Relaxed structures from a DFT study of interstitial F at the Σ5 (310)[001] symmetric tilt grain boundary in CsCl-type NiAl

They can include metastable forms and reference structures, such as a clean host or a free molecule. Learned potentials proposed many of the starting structures, and made any amorphous part.

A periodic cell (Al84FNi84), relaxed in r2SCAN with the first 24 atoms held:
169
Lattice="8.5913 0 0 0 9.056 0 0 0 26.1439" pbc="T T T"
Ni 0 1.01 0
Ni 2.864 1.01 0
Ni 5.728 1.01 0
Al 1.432 5.395 0
Al 4.296 5.395 0
Al 7.159 5.395 0
Ni 0 7.196 1.179
Ni 2.864 7.196 1.179
Ni 5.728 7.196 1.179
Al 1.432 2.71 1.275
Al 4.296 2.71 1.275
Al 7.159 2.71 1.275
Al 1.432 0.002 1.853
Al 4.296 0.002 1.853
Al 7.159 0.002 1.853
Al 1.432 0.002 24.291
Al 4.296 0.002 24.291
Al 7.159 0.002 24.291
Al 1.432 2.71 24.869
Al 4.296 2.71 24.869
Al 7.159 2.71 24.869
Ni 0 7.196 24.965
Ni 2.864 7.196 24.965
Ni 5.728 7.196 24.965
Ni 0 4.57 2.004
Ni 2.864 4.57 2.003
Ni 5.727 4.57 2.003
Al 1.432 6.339 2.906
Al 4.296 6.338 2.905
Al 7.16 6.339 2.906
Ni 0 1.767 2.961
Ni 2.864 1.768 2.964
Ni 5.727 1.768 2.964
Ni 0.001 8.173 3.728
Ni 2.867 8.172 3.727
Ni 5.727 8.172 3.727
Al 1.433 3.62 3.843
Al 4.297 3.619 3.843
Al 7.16 3.619 3.843
Al 1.435 0.888 4.726
Al 4.296 0.889 4.727
Al 7.157 0.888 4.726
Ni 0.001 5.441 4.711
Ni 2.869 5.44 4.711
Ni 5.725 5.44 4.711
Al 1.438 7.264 5.571
Al 4.297 7.263 5.574
Al 7.156 7.264 5.572
Ni 0.002 2.691 5.663
Ni 2.868 2.693 5.67
Ni 5.726 2.692 5.67
Al 1.436 4.525 6.509
Al 4.297 4.522 6.521
Al 7.159 4.525 6.509
Ni 0.002 9.047 6.505
Ni 2.875 9.048 6.518
Ni 5.72 9.048 6.518
Ni 0.002 6.358 7.356
Ni 2.874 6.354 7.373
Ni 5.721 6.353 7.374
Al 1.435 1.772 7.457
Al 4.298 1.78 7.479
Al 7.16 1.773 7.457
Ni 0.002 3.603 8.3
Ni 2.857 3.604 8.312
Ni 5.738 3.605 8.311
Al 1.434 8.16 8.302
Al 4.299 8.155 8.328
Al 7.162 8.161 8.302
Al 1.412 5.441 9.169
Al 4.298 5.412 9.214
Al 7.185 5.441 9.169
Ni 0.002 0.857 9.308
Ni 2.868 0.873 9.329
Ni 5.729 0.873 9.329
Al 1.408 2.688 10.105
Al 7.189 2.688 10.105
Ni 0.003 7.288 10.08
Ni 2.835 7.272 10.077
Ni 5.763 7.272 10.077
Al 4.299 2.743 10.17
Ni 2.731 4.485 10.933
Ni 5.867 4.485 10.933
Ni 0.003 4.47 11.031
Al 4.298 0.043 11.209
Al 1.424 9.035 11.199
Al 7.173 9.035 11.199
Al 4.3 6.466 11.718
Al 1.418 6.347 11.797
Al 7.181 6.347 11.798
Ni 0.003 1.851 11.887
Ni 2.795 1.865 11.865
Ni 5.802 1.866 11.864
Al 4.3 3.29 13.099
Al 1.415 3.659 13.076
Al 7.185 3.659 13.076
F 4.299 5.166 13.051
Ni 0.004 8.053 13.077
Ni 2.878 8.078 13.08
Ni 5.719 8.078 13.079
Ni 0.005 1.833 14.261
Ni 2.789 1.837 14.284
Ni 5.811 1.837 14.283
Al 1.421 6.331 14.351
Al 7.179 6.331 14.351
Al 4.3 6.438 14.425
Al 4.3 0.024 14.949
Al 1.422 9.016 14.962
Al 7.178 9.017 14.961
Ni 0.004 4.457 15.118
Ni 2.747 4.466 15.208
Ni 5.853 4.466 15.208
Al 1.41 2.675 16.042
Al 4.3 2.72 15.98
Al 7.189 2.675 16.042
Ni 0.004 7.265 16.073
Ni 2.839 7.254 16.073
Ni 5.76 7.256 16.073
Ni 0.004 0.846 16.846
Ni 2.867 0.859 16.823
Ni 5.732 0.859 16.823
Al 4.3 5.396 16.936
Al 1.416 5.424 16.976
Al 7.182 5.424 16.977
Ni 0.003 3.591 17.846
Ni 2.86 3.591 17.835
Ni 5.739 3.59 17.835
Al 1.435 8.147 17.845
Al 4.299 8.143 17.821
Al 7.163 8.147 17.845
Al 1.436 1.763 18.691
Al 4.298 1.769 18.67
Al 7.161 1.763 18.692
Ni 0.003 6.345 18.789
Ni 2.875 6.341 18.774
Ni 5.722 6.341 18.775
Al 1.437 4.515 19.637
Al 4.298 4.512 19.626
Al 7.159 4.515 19.637
Ni 0.002 9.037 19.641
Ni 2.874 9.039 19.628
Ni 5.721 9.039 19.629
Ni 0.002 2.684 20.484
Ni 2.869 2.685 20.477
Ni 5.726 2.685 20.477
Al 1.438 7.256 20.574
Al 4.297 7.256 20.572
Al 7.157 7.256 20.574
Al 1.435 0.882 21.42
Al 4.297 0.882 21.419
Al 7.159 0.882 21.42
Ni 0.002 5.434 21.433
Ni 2.869 5.434 21.434
Ni 5.725 5.433 21.433
Al 1.434 3.615 22.302
Al 4.297 3.615 22.301
Al 7.16 3.615 22.302
Ni 0.001 8.169 22.416
Ni 2.866 8.167 22.417
Ni 5.726 8.167 22.417
Ni 0 1.765 23.182
Ni 2.865 1.766 23.179
Ni 5.727 1.767 23.179
Al 1.432 6.337 23.239
Al 4.296 6.336 23.241
Al 7.16 6.337 23.239
Ni 0.001 4.569 24.141
Ni 2.864 4.569 24.141
Ni 5.728 4.569 24.14

A periodic cell (Al84FNi84), relaxed in r2SCAN with the first 24 atoms held:
169
Lattice="8.5913 0 0 0 9.056 0 0 0 26.1439" pbc="T T T"
Ni 0 1.01 0
Ni 2.864 1.01 0
Ni 5.728 1.01 0
Al 1.432 5.395 0
Al 4.296 5.395 0
Al 7.159 5.395 0
Ni 0 7.196 1.179
Ni 2.864 7.196 1.179
Ni 5.728 7.196 1.179
Al 1.432 2.71 1.275
Al 4.296 2.71 1.275
Al 7.159 2.71 1.275
Al 1.432 0.002 1.853
Al 4.296 0.002 1.853
Al 7.159 0.002 1.853
Al 1.432 0.002 24.291
Al 4.296 0.002 24.291
Al 7.159 0.002 24.291
Al 1.432 2.71 24.869
Al 4.296 2.71 24.869
Al 7.159 2.71 24.869
Ni 0 7.196 24.965
Ni 2.864 7.196 24.965
Ni 5.728 7.196 24.965
Ni 0 4.569 2.003
Ni 2.864 4.569 2.003
Ni 5.728 4.569 2.004
Al 1.432 6.337 2.904
Al 4.296 6.337 2.905
Al 7.16 6.337 2.906
Ni 0 1.766 2.964
Ni 2.863 1.766 2.963
Ni 5.727 1.765 2.961
Ni 0.003 8.169 3.727
Ni 2.863 8.169 3.727
Ni 5.729 8.171 3.728
Al 1.433 3.617 3.843
Al 4.295 3.617 3.842
Al 7.161 3.617 3.842
Al 1.433 0.886 4.726
Al 4.293 0.885 4.725
Al 7.162 0.885 4.725
Ni 0.005 5.436 4.711
Ni 2.861 5.436 4.711
Ni 5.729 5.437 4.71
Al 1.433 7.259 5.573
Al 4.292 7.259 5.571
Al 7.165 7.259 5.571
Ni 0.004 2.688 5.669
Ni 2.862 2.688 5.668
Ni 5.729 2.687 5.661
Al 1.433 4.517 6.52
Al 4.294 4.519 6.508
Al 7.164 4.52 6.508
Ni 0.01 9.043 6.517
Ni 2.856 9.043 6.517
Ni 5.729 9.042 6.504
Ni 0.01 6.348 7.372
Ni 2.857 6.347 7.372
Ni 5.729 6.351 7.357
Al 1.434 1.774 7.477
Al 4.296 1.767 7.455
Al 7.162 1.767 7.455
Ni 2.873 3.596 8.311
Ni 5.729 3.597 8.299
Ni 8.585 3.596 8.312
Al 1.434 8.149 8.325
Al 4.298 8.153 8.301
Al 7.161 8.153 8.301
Al 1.434 5.404 9.211
Al 4.319 5.431 9.169
Al 7.141 5.432 9.169
Ni 0.002 0.866 9.325
Ni 2.866 0.866 9.325
Ni 5.729 0.851 9.304
Al 4.324 2.682 10.104
Al 7.135 2.682 10.105
Ni 2.897 7.264 10.074
Ni 5.73 7.275 10.076
Ni 8.564 7.264 10.074
Al 1.435 2.729 10.168
Ni 2.992 4.475 10.937
Ni 8.469 4.475 10.936
Ni 5.731 4.464 11.03
Al 1.434 0.033 11.203
Al 4.311 9.025 11.191
Al 7.149 9.025 11.19
Al 1.436 6.451 11.719
Al 4.314 6.339 11.796
Al 7.146 6.339 11.796
Ni 2.943 1.85 11.864
Ni 5.73 1.841 11.886
Ni 8.517 1.849 11.865
Al 1.435 3.291 13.07
Al 4.32 3.66 13.073
Al 7.142 3.66 13.073
F 1.433 5.168 13.077
Ni 0.014 8.08 13.073
Ni 2.855 8.079 13.073
Ni 5.731 8.053 13.072
Ni 5.731 1.844 14.261
Ni 2.942 1.853 14.282
Ni 8.52 1.853 14.284
Al 4.316 6.34 14.349
Al 7.146 6.34 14.349
Al 1.436 6.455 14.427
Al 1.435 0.036 14.942
Al 4.311 9.027 14.954
Al 7.15 9.027 14.954
Ni 5.731 4.465 15.116
Ni 2.997 4.477 15.211
Ni 8.465 4.477 15.211
Al 1.435 2.732 15.978
Al 4.325 2.683 16.042
Al 7.136 2.683 16.043
Ni 2.899 7.265 16.072
Ni 5.731 7.277 16.07
Ni 8.564 7.263 16.071
Ni 0.004 0.867 16.821
Ni 2.866 0.866 16.821
Ni 5.731 0.852 16.842
Al 1.435 5.405 16.934
Al 4.319 5.433 16.976
Al 7.141 5.433 16.976
Ni 2.874 3.598 17.835
Ni 5.73 3.598 17.847
Ni 8.586 3.599 17.835
Al 1.434 8.15 17.819
Al 4.299 8.154 17.845
Al 7.162 8.154 17.844
Al 1.434 1.776 18.668
Al 4.296 1.769 18.69
Al 7.163 1.769 18.69
Ni 0.01 6.348 18.773
Ni 2.858 6.348 18.774
Ni 5.729 6.351 18.79
Al 1.434 4.518 19.625
Al 4.295 4.521 19.637
Al 7.164 4.52 19.637
Ni 0.01 9.044 19.627
Ni 2.857 9.044 19.628
Ni 5.729 9.043 19.64
Ni 0.005 2.69 20.476
Ni 2.862 2.689 20.476
Ni 5.729 2.689 20.483
Al 1.433 7.26 20.572
Al 4.292 7.261 20.574
Al 7.166 7.261 20.574
Al 1.433 0.886 21.418
Al 4.294 0.886 21.419
Al 7.163 0.886 21.419
Ni 0.005 5.437 21.433
Ni 2.861 5.437 21.433
Ni 5.729 5.438 21.433
Al 1.433 3.618 22.301
Al 4.296 3.618 22.301
Al 7.161 3.618 22.302
Ni 0.002 8.17 22.417
Ni 2.862 8.17 22.417
Ni 5.728 8.171 22.415
Ni 0.001 1.768 23.179
Ni 2.864 1.768 23.179
Ni 5.728 1.767 23.181
Al 1.432 6.338 23.24
Al 4.296 6.339 23.239
Al 7.16 6.338 23.238
Ni 0 4.57 24.141
Ni 2.864 4.57 24.14
Ni 5.728 4.57 24.141

A slab (Al84FNi84, net moment 1.7 μB), relaxed in r2SCAN with the first 24 atoms held:
169
Lattice="8.5913 0 0 0 9.056 0 0 0 38.56" pbc="T T F"
Al 1.433 8.987 15.665
Al 4.297 8.987 15.665
Al 7.16 8.987 15.665
Al 1.433 2.622 16.239
Al 4.297 2.622 16.239
Al 7.16 2.622 16.239
Ni 0.001 7.125 16.329
Ni 2.865 7.125 16.329
Ni 5.728 7.125 16.329
Ni 0.001 0.925 17.533
Ni 2.865 0.925 17.533
Ni 5.728 0.925 17.533
Al 1.433 5.325 17.505
Al 4.297 5.325 17.505
Al 7.16 5.325 17.505
Ni 0.001 7.131 18.692
Ni 2.865 7.131 18.692
Ni 5.728 7.131 18.692
Al 1.433 2.632 18.786
Al 4.297 2.632 18.786
Al 7.16 2.632 18.786
Al 1.433 8.985 19.389
Al 4.297 8.985 19.389
Al 7.16 8.985 19.389
F 1.435 0.188 4.718
Al 1.434 8.822 6.336
Al 4.34 8.814 6.539
Al 7.119 8.815 6.539
Ni 0.003 4.571 6.639
Ni 2.865 4.571 6.639
Ni 5.729 4.557 6.653
Al 4.287 2.706 7.242
Al 7.172 2.706 7.242
Al 1.434 2.722 7.252
Ni 5.73 7.111 7.428
Ni 0.009 7.169 7.432
Ni 2.86 7.169 7.432
Ni 0.028 0.845 8.084
Ni 2.84 0.845 8.084
Ni 5.73 0.89 8.169
Al 1.434 5.384 8.325
Al 4.287 5.37 8.336
Al 7.172 5.37 8.336
Ni 0.007 3.507 9.201
Ni 2.861 3.507 9.201
Ni 5.73 3.5 9.197
Al 1.434 8.09 9.161
Al 4.304 8.082 9.186
Al 7.155 8.082 9.186
Al 1.434 1.694 10.005
Al 4.287 1.696 10.015
Al 7.173 1.696 10.015
Ni 0.004 6.293 10.143
Ni 2.863 6.293 10.143
Ni 5.729 6.278 10.145
Al 1.434 4.439 10.978
Al 4.297 4.436 10.98
Al 7.162 4.436 10.98
Ni 0.006 8.967 10.982
Ni 2.862 8.967 10.982
Ni 5.73 8.968 11.007
Ni 0.006 2.6 11.841
Ni 2.862 2.6 11.841
Ni 5.73 2.599 11.843
Al 1.434 7.187 11.938
Al 4.297 7.184 11.935
Al 7.162 7.184 11.935
Al 1.433 0.805 12.776
Al 4.292 0.807 12.777
Al 7.166 0.807 12.777
Ni 0.002 5.358 12.785
Ni 2.865 5.358 12.785
Ni 5.729 5.353 12.791
Al 1.434 3.542 13.661
Al 4.296 3.541 13.66
Al 7.163 3.541 13.66
Ni 0.003 8.096 13.784
Ni 2.865 8.097 13.784
Ni 5.729 8.099 13.775
Ni 0.002 1.693 14.534
Ni 2.864 1.694 14.534
Ni 5.729 1.695 14.531
Al 1.433 6.257 14.602
Al 4.296 6.258 14.601
Al 7.161 6.258 14.602
Ni 0.002 4.486 15.505
Ni 2.865 4.485 15.505
Ni 5.729 4.485 15.503
Ni 0.002 4.507 19.498
Ni 2.865 4.507 19.498
Ni 5.729 4.506 19.5
Al 1.433 6.27 20.427
Al 4.297 6.27 20.427
Al 7.161 6.27 20.427
Ni 0.001 1.699 20.488
Ni 2.865 1.699 20.488
Ni 5.729 1.698 20.487
Al 1.433 3.563 21.345
Al 4.297 3.563 21.346
Al 7.161 3.563 21.346
Ni 0.002 8.091 21.275
Ni 2.865 8.091 21.275
Ni 5.729 8.09 21.274
Ni 0.002 5.371 22.235
Ni 2.866 5.371 22.235
Ni 5.73 5.371 22.235
Al 1.433 0.814 22.254
Al 4.298 0.814 22.254
Al 7.161 0.814 22.254
Ni 0.002 2.644 23.149
Ni 2.866 2.644 23.149
Ni 5.73 2.644 23.148
Al 1.434 7.18 23.131
Al 4.298 7.18 23.13
Al 7.162 7.18 23.13
Al 1.434 4.463 24.048
Al 4.298 4.463 24.048
Al 7.162 4.463 24.048
Ni 0.003 8.975 24.059
Ni 2.866 8.975 24.059
Ni 5.73 8.975 24.06
Al 1.435 1.743 24.945
Al 4.299 1.743 24.945
Al 7.162 1.743 24.945
Ni 0.003 6.265 24.961
Ni 2.866 6.265 24.961
Ni 5.73 6.265 24.961
Ni 0.003 3.556 25.85
Ni 2.867 3.556 25.85
Ni 5.731 3.556 25.851
Al 1.435 8.072 25.861
Al 4.299 8.072 25.861
Al 7.163 8.072 25.861
Ni 0.003 0.859 26.746
Ni 2.867 0.859 26.746
Ni 5.731 0.859 26.746
Al 1.435 5.347 26.796
Al 4.299 5.347 26.796
Al 7.163 5.347 26.796
Al 1.436 2.677 27.666
Al 4.299 2.677 27.666
Al 7.163 2.677 27.666
Ni 0.004 7.143 27.66
Ni 2.867 7.143 27.66
Ni 5.731 7.143 27.66
Al 1.436 8.982 28.519
Al 4.299 8.982 28.519
Al 7.163 8.982 28.519
Ni 0.004 4.467 28.676
Ni 2.868 4.467 28.676
Ni 5.731 4.466 28.675
Ni 0.004 1.724 29.398
Ni 2.867 1.724 29.398
Ni 5.731 1.724 29.398
Al 1.436 6.288 29.569
Al 4.299 6.288 29.569
Al 7.163 6.288 29.569
Ni 0.004 8.128 30.229
Ni 2.867 8.128 30.229
Ni 5.731 8.128 30.229
Al 1.436 3.506 30.442
Al 4.3 3.506 30.442
Al 7.163 3.506 30.442
Al 1.436 0.706 31.291
Al 4.3 0.706 31.291
Al 7.164 0.706 31.291
Ni 0.004 2.457 32.028
Ni 2.868 2.457 32.028
Ni 5.731 2.457 32.028

A slab (Al84FNi84, net moment 1.6 μB), relaxed in r2SCAN with the first 24 atoms held:
169
Lattice="8.5913 0 0 0 9.056 0 0 0 38.56" pbc="T T F"
Al 1.433 8.987 15.665
Al 4.297 8.987 15.665
Al 7.16 8.987 15.665
Al 1.433 2.622 16.239
Al 4.297 2.622 16.239
Al 7.16 2.622 16.239
Ni 0.001 7.125 16.329
Ni 2.865 7.125 16.329
Ni 5.728 7.125 16.329
Ni 0.001 0.925 17.533
Ni 2.865 0.925 17.533
Ni 5.728 0.925 17.533
Al 1.433 5.325 17.505
Al 4.297 5.325 17.505
Al 7.16 5.325 17.505
Ni 0.001 7.131 18.692
Ni 2.865 7.131 18.692
Ni 5.728 7.131 18.692
Al 1.433 2.632 18.786
Al 4.297 2.632 18.786
Al 7.16 2.632 18.786
Al 1.433 8.985 19.389
Al 4.297 8.985 19.389
Al 7.16 8.985 19.389
F 0.002 0.01 5.166
Al 1.357 8.808 6.455
Al 4.298 8.793 6.468
Al 7.239 8.808 6.455
Ni 2.851 4.567 6.64
Ni 5.744 4.567 6.64
Ni 0.002 4.579 6.667
Al 4.298 2.72 7.231
Al 1.413 2.716 7.266
Al 7.183 2.717 7.266
Ni 2.823 7.149 7.376
Ni 5.774 7.149 7.376
Ni 0.002 7.117 7.545
Ni 2.838 0.864 8.045
Ni 5.758 0.865 8.045
Ni 0.003 0.831 8.209
Al 4.298 5.391 8.311
Al 1.449 5.359 8.356
Al 7.146 5.359 8.356
Al 4.298 8.086 9.138
Ni 0.002 3.499 9.227
Ni 2.879 3.503 9.198
Ni 5.717 3.502 9.198
Al 1.458 8.082 9.189
Al 7.138 8.082 9.189
Al 1.454 1.696 10.021
Al 4.298 1.678 9.982
Al 7.142 1.696 10.022
Ni 2.882 6.292 10.148
Ni 5.713 6.292 10.148
Ni 0.002 6.273 10.162
Al 1.446 4.434 10.988
Al 4.298 4.435 10.979
Al 7.149 4.434 10.988
Ni 0.003 8.974 10.97
Ni 2.887 8.958 11.001
Ni 5.708 8.958 11.001
Ni 0.002 2.605 11.846
Ni 2.876 2.591 11.838
Ni 5.72 2.591 11.838
Al 1.437 7.186 11.937
Al 4.297 7.179 11.944
Al 7.158 7.186 11.937
Al 1.434 0.806 12.772
Al 4.297 0.805 12.786
Al 7.161 0.806 12.772
Ni 0.002 5.359 12.777
Ni 2.868 5.355 12.795
Ni 5.726 5.355 12.795
Al 1.436 3.54 13.66
Al 4.298 3.539 13.662
Al 7.159 3.54 13.66
Ni 0.002 8.1 13.776
Ni 2.865 8.096 13.782
Ni 5.73 8.096 13.781
Ni 0.001 1.694 14.532
Ni 2.863 1.693 14.534
Ni 5.732 1.693 14.533
Al 1.432 6.258 14.602
Al 4.297 6.257 14.607
Al 7.162 6.258 14.602
Ni 0.001 4.485 15.501
Ni 2.864 4.485 15.505
Ni 5.73 4.485 15.504
Ni 0.002 4.507 19.497
Ni 2.866 4.506 19.499
Ni 5.729 4.506 19.5
Al 1.434 6.27 20.427
Al 4.297 6.27 20.427
Al 7.161 6.271 20.427
Ni 0.001 1.699 20.488
Ni 2.865 1.698 20.487
Ni 5.728 1.698 20.488
Al 1.433 3.563 21.345
Al 4.297 3.563 21.346
Al 7.161 3.563 21.345
Ni 0.002 8.09 21.275
Ni 2.865 8.091 21.274
Ni 5.729 8.091 21.275
Ni 0.002 5.371 22.234
Ni 2.866 5.371 22.235
Ni 5.729 5.371 22.235
Al 1.434 0.814 22.254
Al 4.297 0.814 22.254
Al 7.161 0.814 22.254
Ni 0.002 2.645 23.149
Ni 2.866 2.644 23.149
Ni 5.73 2.644 23.149
Al 1.434 7.18 23.13
Al 4.298 7.181 23.13
Al 7.162 7.18 23.131
Al 1.435 4.463 24.048
Al 4.298 4.463 24.049
Al 7.162 4.463 24.048
Ni 0.003 8.975 24.059
Ni 2.866 8.975 24.059
Ni 5.73 8.975 24.059
Al 1.435 1.743 24.945
Al 4.299 1.743 24.945
Al 7.162 1.743 24.945
Ni 0.003 6.265 24.961
Ni 2.867 6.265 24.961
Ni 5.73 6.265 24.961
Ni 0.003 3.556 25.85
Ni 2.867 3.556 25.851
Ni 5.731 3.556 25.851
Al 1.435 8.072 25.861
Al 4.299 8.072 25.861
Al 7.163 8.072 25.861
Ni 0.003 0.859 26.746
Ni 2.867 0.859 26.746
Ni 5.731 0.859 26.746
Al 1.435 5.347 26.796
Al 4.299 5.347 26.795
Al 7.163 5.347 26.796
Al 1.436 2.677 27.666
Al 4.3 2.677 27.666
Al 7.164 2.677 27.666
Ni 0.004 7.143 27.661
Ni 2.868 7.143 27.66
Ni 5.731 7.143 27.66
Al 1.436 8.982 28.519
Al 4.3 8.982 28.519
Al 7.163 8.982 28.519
Ni 0.004 4.467 28.676
Ni 2.868 4.466 28.676
Ni 5.731 4.466 28.676
Ni 0.004 1.724 29.398
Ni 2.868 1.724 29.398
Ni 5.731 1.724 29.398
Al 1.436 6.288 29.569
Al 4.3 6.288 29.569
Al 7.163 6.288 29.569
Ni 0.004 8.128 30.229
Ni 2.868 8.128 30.229
Ni 5.731 8.128 30.229
Al 1.436 3.506 30.442
Al 4.3 3.506 30.442
Al 7.163 3.506 30.442
Al 1.436 0.706 31.291
Al 4.3 0.706 31.291
Al 7.164 0.706 31.291
Ni 0.004 2.457 32.028
Ni 2.868 2.457 32.028
Ni 5.732 2.457 32.028

A slab (Al84FNi84, net moment 1.7 μB), relaxed in r2SCAN with the first 24 atoms held:
169
Lattice="8.5913 0 0 0 9.056 0 0 0 38.56" pbc="T T F"
Al 1.433 8.987 15.665
Al 4.297 8.987 15.665
Al 7.16 8.987 15.665
Al 1.433 2.622 16.239
Al 4.297 2.622 16.239
Al 7.16 2.622 16.239
Ni 0.001 7.125 16.329
Ni 2.865 7.125 16.329
Ni 5.728 7.125 16.329
Ni 0.001 0.925 17.533
Ni 2.865 0.925 17.533
Ni 5.728 0.925 17.533
Al 1.433 5.325 17.505
Al 4.297 5.325 17.505
Al 7.16 5.325 17.505
Ni 0.001 7.131 18.692
Ni 2.865 7.131 18.692
Ni 5.728 7.131 18.692
Al 1.433 2.632 18.786
Al 4.297 2.632 18.786
Al 7.16 2.632 18.786
Al 1.433 8.985 19.389
Al 4.297 8.985 19.389
Al 7.16 8.985 19.389
F 1.435 1.345 5.434
Al 1.434 8.925 6.457
Ni 0.021 4.539 6.635
Ni 2.846 4.54 6.634
Ni 5.729 4.56 6.647
Al 4.33 8.85 6.553
Al 7.13 8.85 6.553
Al 1.434 2.607 7.022
Al 4.298 2.706 7.257
Al 7.161 2.706 7.257
Ni 5.73 7.132 7.418
Ni 0.028 7.196 7.383
Ni 2.841 7.196 7.384
Ni 2.869 0.861 8.212
Ni 5.73 0.892 8.192
Ni 8.59 0.861 8.212
Al 1.434 5.393 8.305
Al 4.28 5.386 8.315
Al 7.179 5.386 8.315
Ni 0.027 3.498 9.156
Ni 2.842 3.498 9.157
Ni 5.73 3.518 9.193
Al 1.434 8.088 9.174
Al 4.308 8.073 9.187
Al 7.152 8.073 9.187
Al 1.434 1.709 10.036
Al 4.301 1.717 10.045
Al 7.159 1.717 10.045
Ni 0.009 6.288 10.127
Ni 2.859 6.288 10.127
Ni 5.73 6.266 10.14
Al 1.434 4.44 10.964
Al 4.286 4.436 10.966
Al 7.174 4.436 10.966
Ni 2.871 8.975 10.981
Ni 5.729 8.962 11.018
Ni 8.589 8.975 10.98
Ni 0.008 2.614 11.853
Ni 2.86 2.614 11.853
Ni 5.73 2.617 11.854
Al 1.434 7.186 11.929
Al 4.295 7.178 11.929
Al 7.164 7.178 11.929
Al 1.433 0.806 12.777
Al 4.294 0.811 12.781
Al 7.165 0.811 12.781
Ni 0.005 5.353 12.784
Ni 2.861 5.353 12.784
Ni 5.729 5.351 12.784
Al 1.434 3.546 13.667
Al 4.295 3.546 13.666
Al 7.163 3.546 13.666
Ni 0.002 8.097 13.775
Ni 2.866 8.097 13.775
Ni 5.729 8.098 13.773
Ni 0.003 1.693 14.538
Ni 2.863 1.693 14.538
Ni 5.729 1.698 14.534
Al 1.433 6.26 14.599
Al 4.296 6.258 14.598
Al 7.161 6.259 14.598
Ni 0.002 4.488 15.509
Ni 2.865 4.488 15.509
Ni 5.729 4.489 15.506
Ni 0.002 4.506 19.499
Ni 2.865 4.506 19.499
Ni 5.729 4.506 19.499
Al 1.433 6.27 20.427
Al 4.297 6.27 20.427
Al 7.161 6.27 20.427
Ni 0.001 1.698 20.488
Ni 2.865 1.698 20.488
Ni 5.729 1.698 20.488
Al 1.434 3.563 21.346
Al 4.297 3.563 21.346
Al 7.161 3.563 21.346
Ni 0.002 8.091 21.275
Ni 2.865 8.091 21.275
Ni 5.729 8.09 21.275
Ni 0.002 5.371 22.235
Ni 2.866 5.371 22.235
Ni 5.73 5.371 22.235
Al 1.433 0.814 22.254
Al 4.297 0.814 22.254
Al 7.161 0.814 22.254
Ni 0.003 2.644 23.149
Ni 2.866 2.644 23.149
Ni 5.73 2.644 23.149
Al 1.434 7.18 23.131
Al 4.298 7.18 23.131
Al 7.162 7.18 23.131
Al 1.434 4.463 24.048
Al 4.298 4.463 24.049
Al 7.162 4.463 24.049
Ni 0.003 8.975 24.059
Ni 2.866 8.975 24.059
Ni 5.73 8.974 24.059
Al 1.435 1.743 24.945
Al 4.299 1.743 24.945
Al 7.162 1.743 24.945
Ni 0.003 6.265 24.962
Ni 2.867 6.265 24.962
Ni 5.73 6.265 24.961
Ni 0.003 3.556 25.851
Ni 2.867 3.556 25.851
Ni 5.731 3.556 25.851
Al 1.435 8.072 25.861
Al 4.299 8.072 25.861
Al 7.163 8.072 25.861
Ni 0.003 0.859 26.746
Ni 2.867 0.859 26.746
Ni 5.731 0.859 26.746
Al 1.435 5.347 26.796
Al 4.299 5.347 26.796
Al 7.163 5.347 26.796
Al 1.436 2.677 27.666
Al 4.3 2.677 27.666
Al 7.163 2.677 27.666
Ni 0.004 7.143 27.661
Ni 2.868 7.143 27.661
Ni 5.731 7.143 27.661
Al 1.436 8.982 28.519
Al 4.3 8.982 28.52
Al 7.163 8.982 28.52
Ni 0.004 4.466 28.676
Ni 2.868 4.466 28.676
Ni 5.732 4.466 28.676
Ni 0.004 1.723 29.398
Ni 2.868 1.723 29.398
Ni 5.731 1.723 29.398
Al 1.436 6.288 29.569
Al 4.3 6.288 29.569
Al 7.163 6.288 29.569
Ni 0.004 8.128 30.229
Ni 2.867 8.128 30.229
Ni 5.731 8.128 30.229
Al 1.436 3.506 30.442
Al 4.3 3.506 30.442
Al 7.163 3.506 30.442
Al 1.436 0.706 31.291
Al 4.3 0.706 31.291
Al 7.164 0.706 31.291
Ni 0.004 2.456 32.028
Ni 2.868 2.456 32.028
Ni 5.732 2.456 32.028
